Relaxed structures: BaZrO3/BaSnO3 on BaZr0.5Sn0.5O3(001)

Each layer is strained to the substrate's lattice, and an alloy is one ordered cell. In a superlattice, the layers' middles were held while the interfaces relaxed.

Bulk BaSnO3, strained in its (001) plane, started from a⁻a⁻c⁻ tilts (BaSnO3), relaxed in r2SCAN:
{"group": "C2/c", "cell": {"a": 10.113, "b": 5.895, "c": 5.895, "beta": 125.66}, "sites": [["Ba", "4e", 0, 0.2501, 0.75], ["O", "4e", 0, 0.2499, 0.25], ["O", "8f", 0.25, 0.4999, 0.7501], ["Sn", "4d", 0.25, 0.25, 0.5]]}

A superlattice of the two layers (24 Ba, 72 O, 11 Sn and 13 Zr atoms), relaxed in r2SCAN:
120
Lattice="5.895 0 0 0 5.895 0 0 -0.0003 50.0849" pbc="T T T"
O 0 5.892 2.046
Ba 2.948 0.002 2.062
Ba 0 2.948 2.062
O 2.948 2.945 2.066
Sn 0 0 4.103
O 1.476 1.469 4.103
O 4.425 1.474 4.103
Sn 2.948 2.948 4.111
O 1.47 4.419 4.103
O 4.42 4.424 4.103
O 0 0 6.162
Ba 2.948 0 6.163
Ba 0 2.947 6.163
O 2.948 2.947 6.163
Sn 0 0 8.217
O 1.474 1.474 8.217
O 4.421 1.474 8.217
Sn 2.947 2.948 8.217
O 1.474 4.421 8.217
O 4.421 4.421 8.217
O 0 0 10.271
Ba 2.947 0 10.271
Ba 0 2.948 10.271
O 2.947 2.947 10.271
Sn 0 0 12.326
O 1.474 1.474 12.326
O 4.421 1.474 12.325
Sn 2.947 2.947 12.326
O 1.474 4.421 12.326
O 4.421 4.421 12.325
O 0 0 14.38
Ba 2.948 0 14.38
Ba 0 2.947 14.38
O 2.948 2.948 14.38
Sn 0 0 16.436
O 1.473 1.475 16.436
O 4.421 1.473 16.436
Sn 2.948 2.948 16.436
O 1.475 4.422 16.436
O 4.422 4.421 16.436
O 0.001 0 18.492
Ba 2.948 0 18.491
Ba 0 2.947 18.491
O 2.948 2.948 18.492
Sn 0.001 -0.001 20.549
Sn 2.948 2.947 20.549
O 1.482 1.465 20.554
O 4.43 1.481 20.554
O 1.466 4.412 20.554
O 4.414 4.429 20.554
Ba 0.001 2.946 22.591
O 2.948 2.946 22.599
O 0.001 5.894 22.599
Ba 2.948 5.894 22.591
O 4.352 1.401 24.72
O 1.405 1.541 24.721
Zr 2.948 2.945 24.715
O 4.492 4.349 24.72
O 1.544 4.489 24.721
Zr 0.001 5.893 24.715
Ba 0 2.945 26.818
O 2.948 2.945 26.821
O 0 5.893 26.821
Ba 2.948 5.893 26.818
O 1.577 1.369 28.937
O 4.524 1.575 28.938
Zr 2.948 2.946 28.938
O 1.371 4.317 28.937
O 4.319 4.522 28.938
Zr 0 5.893 28.938
Ba 0 2.947 31.052
O 2.947 2.946 31.053
O 0.001 5.894 31.053
Ba 2.948 5.894 31.052
Zr 0 0 33.169
O 4.309 1.362 33.168
O 1.362 1.586 33.17
Zr 2.947 2.947 33.169
O 4.533 4.309 33.168
O 1.586 4.533 33.17
Ba 2.947 0 35.284
O 5.894 0 35.284
Ba 0 2.947 35.284
O 2.949 2.947 35.284
Zr 0 0 37.398
O 1.586 1.361 37.397
O 4.533 1.586 37.399
Zr 2.947 2.947 37.398
O 1.362 4.309 37.397
O 4.309 4.533 37.399
O 0.001 0 39.513
Ba 2.948 0 39.513
Ba 0 2.947 39.513
O 2.946 2.947 39.513
Zr 0 -0.001 41.629
O 4.312 1.364 41.627
O 1.364 1.582 41.628
Zr 2.948 2.947 41.626
O 4.531 4.312 41.627
O 1.583 4.53 41.629
Ba 2.948 -0.001 43.745
O 5.894 -0.001 43.747
Ba 0 2.946 43.745
O 2.949 2.946 43.738
Zr 2.948 2.947 45.848
Zr 0 -0.001 45.859
O 1.558 1.389 45.852
O 4.505 1.556 45.853
O 1.39 4.336 45.851
O 4.337 4.504 45.852
Ba 2.948 0.002 47.972
Ba 0 2.948 47.972
O 2.948 2.945 47.961
O 0.001 5.891 47.972
O 1.455 1.472 50.047
O 4.421 1.451 50.047
O 1.476 4.438 50.047
O 4.442 4.417 50.047
Sn 0.001 5.894 50.046
Zr 2.948 2.947 50.052
